Relaxed structures from a DFT study of interstitial Cr at the 30° Shockley partial in Si (Fd-3m)

They can include metastable forms and reference structures, such as a clean host or a free molecule. Learned potentials proposed many of the starting structures, and made any amorphous part.

The defect in the perfect supercell (CrSi576, net moment 4 μB), relaxed in r2SCAN:
577
Lattice="20.0042 -18.8602 0 20.0042 18.8602 0 0 0 15.3993" pbc="T T T"
Si 20.003 -16.502 -0.001
Si 22.226 -15.717 0
Si 15.558 -13.358 -0.001
Si 22.226 -13.359 0
Si 17.781 -12.573 0
Si 24.448 -12.574 0.001
Si 11.113 -10.215 -0.001
Si 17.78 -10.215 0
Si 24.447 -10.216 0.003
Si 13.336 -9.43 -0.001
Si 20.003 -9.43 0.001
Si 26.669 -9.431 0.004
Si 13.336 -7.072 0
Si 20.002 -7.073 0.002
Si 26.667 -7.073 0.005
Si 8.891 -6.287 -0.001
Si 15.558 -6.287 0
Si 22.224 -6.287 0.003
Si 28.89 -6.289 0.007
Si 8.892 -3.929 -0.001
Si 15.558 -3.93 0.001
Si 22.224 -3.93 0.003
Si 28.871 -3.933 0.009
Si 35.566 -3.94 0
Si 4.45 -3.143 0
Si 11.114 -3.144 0
Si 17.78 -3.144 0.001
Si 24.445 -3.143 0.003
Si 4.446 -0.786 -0.001
Si 11.113 -0.787 0
Si 17.781 -0.787 0.001
Si 24.447 -0.786 0.001
Si 31.111 -0.762 0.003
Si 37.785 -0.786 -0.001
Si 0 0 -0.001
Si 6.668 -0.001 0
Si 13.336 -0.002 0.001
Si 20.003 -0.001 0.001
Si 26.669 0.002 0.001
Si 33.341 0.001 -0.001
Si 6.667 2.357 0
Si 13.336 2.355 0.002
Si 20.004 2.357 0.001
Si 26.67 2.359 0
Si 8.89 3.142 0.001
Si 15.56 3.138 0.003
Si 22.226 3.143 0.001
Si 35.562 3.145 -0.001
Si 8.889 5.5 0.002
Si 15.562 5.494 0.005
Si 22.227 5.5 0.001
Si 28.894 5.502 -0.001
Si 11.112 6.284 0.003
Si 17.784 6.282 0.003
Si 24.449 6.287 0
Si 31.117 6.288 -0.001
Si 11.113 8.642 0.005
Si 17.785 8.639 0.003
Si 24.45 8.644 0
Si 13.335 9.424 0.006
Si 20.007 9.426 0.001
Si 26.672 9.431 -0.001
Si 13.343 11.781 0.005
Si 20.008 11.783 0.001
Si 26.673 11.788 -0.001
Si 15.563 12.566 0.005
Si 22.229 12.572 -0.001
Si 22.233 14.93 0.002
Si 17.782 15.718 0
Si 31.078 -3.115 0.065
Si 18.892 -15.716 1.924
Si 18.892 -13.359 1.925
Si 25.56 -13.36 1.926
Si 14.447 -12.572 1.924
Si 21.115 -12.573 1.925
Si 14.447 -10.215 1.924
Si 21.114 -10.216 1.926
Si 27.782 -10.217 1.928
Si 10.002 -9.429 1.923
Si 16.669 -9.43 1.925
Si 23.336 -9.43 1.927
Si 10.002 -7.072 1.924
Si 16.669 -7.072 1.926
Si 23.335 -7.073 1.929
Si 30.005 -7.076 1.929
Si 12.225 -6.287 1.924
Si 18.891 -6.287 1.926
Si 25.556 -6.287 1.929
Si 32.228 -6.292 1.928
Si 5.56 -3.93 1.924
Si 12.225 -3.93 1.925
Si 18.891 -3.93 1.926
Si 25.551 -3.93 1.93
Si 32.235 -3.937 1.94
Si 7.781 -3.144 1.924
Si 14.447 -3.144 1.926
Si 21.112 -3.144 1.926
Si 27.771 -3.141 1.935
Si 34.454 -3.142 1.923
Si 1.111 -0.786 1.924
Si 7.78 -0.787 1.925
Si 14.447 -0.787 1.926
Si 21.114 -0.786 1.926
Si 27.778 -0.783 1.927
Si 34.452 -0.785 1.923
Si 3.334 0 1.924
Si 10.002 -0.001 1.925
Si 16.67 -0.002 1.927
Si 23.336 0.001 1.926
Si 29.998 0.011 1.931
Si 36.674 0.001 1.924
Si 3.333 2.357 1.924
Si 10.002 2.356 1.926
Si 16.671 2.355 1.928
Si 23.337 2.358 1.926
Si 30.003 2.366 1.927
Si 36.673 2.359 1.924
Si 5.556 3.143 1.925
Si 12.225 3.142 1.926
Si 18.893 3.141 1.927
Si 25.559 3.145 1.925
Si 32.228 3.145 1.924
Si 12.225 5.499 1.927
Si 18.895 5.498 1.927
Si 25.56 5.502 1.925
Si 32.229 5.502 1.924
Si 7.778 6.286 1.927
Si 14.448 6.283 1.928
Si 21.116 6.285 1.926
Si 27.782 6.289 1.923
Si 14.45 8.64 1.929
Si 21.117 8.642 1.926
Si 27.784 8.646 1.923
Si 10.001 9.427 1.929
Si 16.672 9.426 1.927
Si 23.339 9.43 1.925
Si 16.674 11.782 1.929
Si 23.341 11.787 1.924
Si 18.895 12.572 1.924
Si 25.563 12.573 1.923
Si 18.895 14.929 1.924
Si 21.117 15.717 1.923
Si 20.004 -16.502 3.849
Si 22.226 -15.716 3.849
Si 15.558 -13.358 3.849
Si 22.226 -13.359 3.85
Si 17.781 -12.572 3.85
Si 11.113 -10.214 3.848
Si 13.335 -9.429 3.849
Si 13.336 -7.072 3.85
Si 8.892 -6.287 3.849
Si 8.892 -3.929 3.849
Si 35.567 -3.931 3.848
Si 4.447 -3.144 3.848
Si 11.114 -3.144 3.85
Si 4.446 -0.786 3.849
Si 31.117 -0.782 3.849
Si 37.787 -0.786 3.848
Si 0 0.001 3.848
Si 6.668 -0.001 3.849
Si 33.34 0.002 3.848
Si 6.667 2.357 3.85
Si 33.339 2.36 3.848
Si 35.562 3.145 3.848
Si 28.89 3.151 3.849
Si 28.893 5.507 3.849
Si 24.45 6.287 3.85
Si 31.116 6.289 3.848
Si 24.451 8.644 3.849
Si 20.006 9.429 3.85
Si 26.673 9.431 3.848
Si 20.009 11.786 3.848
Si 26.674 11.788 3.848
Si 22.23 12.573 3.848
Si 22.229 14.93 3.847
Si 17.785 15.717 3.848
Si 24.449 -12.573 3.851
Si 17.78 -10.215 3.85
Si 24.448 -10.216 3.852
Si 20.003 -9.43 3.851
Si 26.671 -9.431 3.852
Si 20.002 -7.073 3.852
Si 26.671 -7.074 3.853
Si 15.558 -6.287 3.85
Si 22.224 -6.287 3.853
Si 28.894 -6.288 3.853
Si 15.558 -3.93 3.851
Si 22.221 -3.93 3.852
Si 28.89 -3.931 3.853
Si 17.781 -3.145 3.851
Si 24.441 -3.142 3.853
Si 31.112 -3.14 3.851
Si 11.113 -0.787 3.85
Si 17.782 -0.788 3.851
Si 24.445 -0.785 3.851
Si 13.336 -0.001 3.851
Si 20.003 -0.001 3.851
Si 26.667 0.003 3.851
Si 13.336 2.356 3.851
Si 20.005 2.356 3.851
Si 26.669 2.36 3.85
Si 8.89 3.142 3.85
Si 15.559 3.141 3.852
Si 22.227 3.143 3.851
Si 8.89 5.5 3.851
Si 15.56 5.498 3.852
Si 22.228 5.5 3.851
Si 11.113 6.285 3.852
Si 17.783 6.284 3.851
Si 11.114 8.642 3.853
Si 17.785 8.641 3.851
Si 13.337 9.426 3.852
Si 13.34 11.783 3.852
Si 15.561 12.572 3.851
Si 18.892 -15.715 5.773
Si 18.892 -13.358 5.774
Si 25.56 -13.359 5.775
Si 14.446 -12.572 5.774
Si 21.115 -12.573 5.775
Si 14.447 -10.215 5.774
Si 21.115 -10.215 5.776
Si 27.783 -10.217 5.777
Si 10.002 -9.429 5.773
Si 16.669 -9.43 5.775
Si 23.337 -9.43 5.776
Si 10.002 -7.072 5.774
Si 16.669 -7.072 5.776
Si 23.337 -7.073 5.777
Si 30.007 -7.075 5.778
Si 12.224 -6.287 5.774
Si 18.891 -6.287 5.777
Si 25.56 -6.287 5.778
Si 32.229 -6.29 5.777
Si 5.559 -3.93 5.772
Si 12.225 -3.93 5.775
Si 18.891 -3.93 5.777
Si 25.553 -3.93 5.775
Si 32.238 -3.933 5.761
Si 7.781 -3.144 5.773
Si 14.447 -3.144 5.775
Si 21.113 -3.144 5.778
Si 27.772 -3.141 5.772
Si 34.457 -3.14 5.774
Si 1.112 -0.786 5.773
Si 7.78 -0.786 5.774
Si 14.448 -0.787 5.775
Si 21.114 -0.786 5.776
Si 27.779 -0.783 5.775
Si 34.453 -0.783 5.772
Si 3.335 0 5.773
Si 10.002 -0.001 5.775
Si 16.67 -0.003 5.775
Si 23.336 0.001 5.777
Si 29.999 0.01 5.767
Si 36.675 0.002 5.772
Si 3.334 2.358 5.774
Si 10.002 2.357 5.775
Si 16.672 2.354 5.775
Si 23.337 2.358 5.776
Si 30.003 2.366 5.771
Si 36.674 2.36 5.772
Si 5.556 3.143 5.775
Si 12.225 3.142 5.776
Si 18.893 3.142 5.776
Si 25.559 3.145 5.776
Si 32.227 3.147 5.772
Si 12.225 5.499 5.776
Si 18.894 5.499 5.776
Si 25.56 5.502 5.775
Si 32.228 5.504 5.772
Si 7.779 6.286 5.776
Si 14.448 6.285 5.776
Si 21.116 6.286 5.775
Si 27.782 6.29 5.774
Si 14.45 8.643 5.777
Si 21.119 8.643 5.774
Si 27.783 8.647 5.774
Si 10.002 9.428 5.777
Si 16.673 9.428 5.775
Si 23.34 9.43 5.774
Si 16.677 11.785 5.772
Si 23.342 11.787 5.772
Si 18.898 12.573 5.772
Si 25.564 12.573 5.773
Si 18.898 14.93 5.771
Si 21.119 15.717 5.772
Si 31.079 -3.115 7.638
Si 20.004 -16.501 7.698
Si 22.227 -15.716 7.699
Si 15.558 -13.357 7.698
Si 22.226 -13.359 7.7
Si 17.781 -12.572 7.699
Si 24.449 -12.573 7.7
Si 11.113 -10.215 7.698
Si 17.781 -10.215 7.7
Si 24.449 -10.216 7.701
Si 13.335 -9.43 7.699
Si 20.004 -9.43 7.7
Si 26.672 -9.43 7.702
Si 13.335 -7.072 7.7
Si 20.003 -7.072 7.701
Si 26.672 -7.073 7.704
Si 8.891 -6.287 7.699
Si 15.558 -6.287 7.7
Si 22.226 -6.287 7.702
Si 28.896 -6.289 7.703
Si 8.891 -3.93 7.699
Si 15.558 -3.93 7.701
Si 22.226 -3.929 7.702
Si 28.873 -3.932 7.7
Si 35.572 -3.934 7.695
Si 4.45 -3.143 7.697
Si 11.114 -3.144 7.7
Si 17.78 -3.144 7.702
Si 24.448 -3.143 7.703
Si 4.447 -0.786 7.698
Si 11.114 -0.787 7.7
Si 17.781 -0.787 7.701
Si 24.448 -0.785 7.701
Si 31.113 -0.762 7.693
Si 37.787 -0.784 7.696
Si 0.002 0.002 7.697
Si 6.669 0 7.699
Si 13.336 -0.002 7.7
Si 20.003 -0.001 7.702
Si 26.669 0.002 7.701
Si 33.34 0.006 7.694
Si 6.668 2.357 7.7
Si 13.336 2.356 7.7
Si 20.004 2.356 7.701
Si 26.671 2.359 7.7
Si 33.338 2.363 7.696
Si 8.891 3.143 7.7
Si 15.56 3.138 7.7
Si 22.226 3.143 7.701
Si 28.892 3.147 7.698
Si 35.562 3.147 7.697
Si 8.89 5.5 7.701
Si 15.562 5.495 7.697
Si 22.227 5.501 7.7
Si 28.893 5.504 7.698
Si 11.113 6.285 7.701
Si 17.783 6.285 7.701
Si 24.449 6.287 7.7
Si 31.116 6.289 7.698
Si 11.114 8.643 7.702
Si 17.787 8.643 7.699
Si 24.451 8.645 7.699
Si 13.336 9.429 7.701
Si 20.009 9.429 7.699
Si 26.673 9.431 7.699
Si 13.347 11.789 7.701
Si 20.011 11.786 7.696
Si 26.673 11.788 7.698
Si 15.568 12.572 7.696
Si 22.232 12.573 7.697
Si 22.234 14.93 7.694
Si 17.787 15.72 7.694
Si 32.182 -3.887 9.538
Si 18.892 -15.716 9.623
Si 18.892 -13.358 9.624
Si 25.56 -13.359 9.625
Si 14.447 -12.572 9.623
Si 21.115 -12.573 9.624
Si 14.447 -10.215 9.624
Si 21.115 -10.215 9.625
Si 27.783 -10.215 9.627
Si 10.002 -9.43 9.623
Si 16.669 -9.43 9.624
Si 23.338 -9.43 9.626
Si 10.002 -7.072 9.624
Si 16.67 -7.072 9.625
Si 23.337 -7.072 9.627
Si 30.003 -7.071 9.635
Si 12.224 -6.287 9.624
Si 18.892 -6.287 9.626
Si 25.559 -6.286 9.628
Si 32.225 -6.291 9.618
Si 5.558 -3.93 9.623
Si 12.225 -3.93 9.625
Si 18.892 -3.93 9.626
Si 25.559 -3.929 9.63
Si 7.781 -3.144 9.624
Si 14.447 -3.144 9.625
Si 21.114 -3.144 9.627
Si 27.781 -3.14 9.632
Si 34.458 -3.13 9.608
Si 1.114 -0.784 9.621
Si 7.78 -0.787 9.624
Si 14.447 -0.787 9.625
Si 21.115 -0.786 9.626
Si 27.78 -0.783 9.626
Si 34.446 -0.777 9.622
Si 3.337 0.001 9.623
Si 10.002 -0.001 9.624
Si 16.67 -0.002 9.626
Si 23.337 0 9.626
Si 30 0.006 9.623
Si 36.673 0.002 9.618
Si 3.334 2.359 9.623
Si 10.002 2.356 9.625
Si 16.671 2.355 9.626
Si 23.337 2.358 9.626
Si 30.004 2.363 9.623
Si 36.672 2.36 9.621
Si 5.557 3.144 9.624
Si 12.225 3.14 9.625
Si 18.893 3.142 9.626
Si 25.559 3.145 9.625
Si 32.227 3.147 9.621
Si 12.224 5.498 9.625
Si 18.894 5.499 9.625
Si 25.561 5.502 9.624
Si 32.228 5.504 9.623
Si 7.779 6.287 9.626
Si 14.45 6.274 9.623
Si 21.116 6.286 9.625
Si 27.783 6.288 9.623
Si 14.461 8.631 9.611
Si 21.118 8.643 9.624
Si 27.783 8.645 9.623
Si 10.002 9.43 9.625
Si 16.677 9.429 9.625
Si 23.34 9.43 9.624
Si 16.68 11.787 9.616
Si 23.34 11.787 9.623
Si 18.902 12.571 9.622
Si 25.562 12.573 9.624
Si 18.911 14.927 9.607
Si 21.13 15.719 9.62
Si 20.006 -16.497 11.548
Si 22.229 -15.714 11.549
Si 15.558 -13.358 11.548
Si 22.227 -13.357 11.549
Si 17.781 -12.573 11.549
Si 11.113 -10.215 11.548
Si 17.781 -10.215 11.549
Si 13.335 -9.43 11.549
Si 13.336 -7.072 11.549
Si 8.891 -6.287 11.549
Si 15.558 -6.287 11.55
Si 8.892 -3.93 11.549
Si 35.665 -3.902 11.539
Si 4.449 -3.144 11.548
Si 11.114 -3.144 11.549
Si 4.446 -0.787 11.549
Si 11.113 -0.787 11.55
Si 31.119 -0.779 11.544
Si 37.79 -0.764 11.545
Si 0.009 0.008 11.548
Si 6.668 -0.001 11.549
Si 33.338 0.007 11.545
Si 6.666 2.356 11.55
Si 26.67 2.359 11.55
Si 33.338 2.364 11.546
Si 28.892 3.147 11.548
Si 35.562 3.145 11.547
Si 22.227 5.501 11.55
Si 28.894 5.503 11.548
Si 24.45 6.287 11.549
Si 31.117 6.288 11.548
Si 24.45 8.644 11.549
Si 20.008 9.428 11.549
Si 26.672 9.43 11.549
Si 20.008 11.785 11.549
Si 26.673 11.788 11.549
Si 22.23 12.572 11.549
Si 22.232 14.929 11.548
Si 17.856 15.742 11.548
Si 24.45 -12.572 11.55
Si 24.449 -10.215 11.552
Si 20.004 -9.43 11.55
Si 26.672 -9.43 11.553
Si 20.003 -7.073 11.551
Si 26.667 -7.073 11.554
Si 22.226 -6.287 11.552
Si 28.889 -6.287 11.555
Cr 33.341 -4.718 11.553
Si 15.558 -3.93 11.55
Si 22.224 -3.93 11.552
Si 28.891 -3.933 11.557
Si 17.781 -3.144 11.551
Si 24.446 -3.143 11.553
Si 31.108 -3.135 11.55
Si 17.781 -0.787 11.551
Si 24.447 -0.786 11.551
Si 13.336 -0.002 11.55
Si 20.003 -0.001 11.551
Si 26.669 0.002 11.551
Si 13.336 2.356 11.55
Si 20.004 2.357 11.551
Si 8.889 3.139 11.55
Si 15.559 3.14 11.55
Si 22.226 3.143 11.55
Si 8.886 5.496 11.551
Si 15.562 5.497 11.551
Si 11.109 6.275 11.552
Si 17.783 6.284 11.55
Si 11.095 8.631 11.554
Si 17.786 8.642 11.55
Si 13.336 9.351 11.55
Si 13.348 11.682 11.558
Si 15.586 12.556 11.55
Si 18.892 -15.716 13.473
Si 18.892 -13.358 13.474
Si 25.56 -13.359 13.476
Si 14.447 -12.573 13.473
Si 21.115 -12.573 13.475
Si 14.447 -10.215 13.474
Si 21.114 -10.216 13.475
Si 27.781 -10.216 13.479
Si 10.002 -9.43 13.473
Si 16.669 -9.43 13.474
Si 23.337 -9.43 13.476
Si 10.002 -7.072 13.474
Si 16.669 -7.072 13.475
Si 23.336 -7.073 13.478
Si 29.997 -7.071 13.478
Si 12.225 -6.287 13.474
Si 18.892 -6.287 13.476
Si 25.557 -6.287 13.479
Si 32.219 -6.297 13.491
Si 5.559 -3.93 13.473
Si 12.225 -3.93 13.474
Si 18.892 -3.93 13.476
Si 25.556 -3.93 13.478
Si 7.781 -3.144 13.474
Si 14.447 -3.144 13.475
Si 21.113 -3.144 13.477
Si 27.776 -3.14 13.477
Si 34.457 -3.135 13.482
Si 1.113 -0.785 13.474
Si 7.779 -0.787 13.474
Si 14.447 -0.787 13.475
Si 21.114 -0.786 13.476
Si 27.779 -0.784 13.475
Si 34.447 -0.78 13.466
Si 3.336 0.001 13.474
Si 10.002 -0.002 13.475
Si 16.67 -0.002 13.475
Si 23.336 0 13.476
Si 30.001 0.002 13.47
Si 36.674 0.001 13.475
Si 3.334 2.358 13.474
Si 10.001 2.355 13.475
Si 16.671 2.355 13.476
Si 23.337 2.358 13.475
Si 30.004 2.36 13.471
Si 36.672 2.36 13.472
Si 5.557 3.143 13.475
Si 12.224 3.14 13.476
Si 18.893 3.142 13.476
Si 25.559 3.145 13.475
Si 32.227 3.145 13.473
Si 12.224 5.497 13.478
Si 18.894 5.499 13.476
Si 25.561 5.502 13.474
Si 32.228 5.503 13.473
Si 7.779 6.286 13.476
Si 14.45 6.274 13.479
Si 21.116 6.285 13.475
Si 27.783 6.288 13.473
Si 14.457 8.63 13.491
Si 21.117 8.643 13.475
Si 27.784 8.645 13.473
Si 10 9.43 13.482
Si 16.676 9.423 13.476
Si 23.339 9.429 13.474
Si 16.675 11.78 13.485
Si 23.34 11.787 13.474
Si 18.897 12.568 13.474
Si 25.562 12.573 13.473
Si 18.908 14.924 13.488
Si 21.127 15.718 13.476
Si 32.175 -3.896 13.564
Si 33.339 2.36 15.397
Si 28.893 3.145 15.397
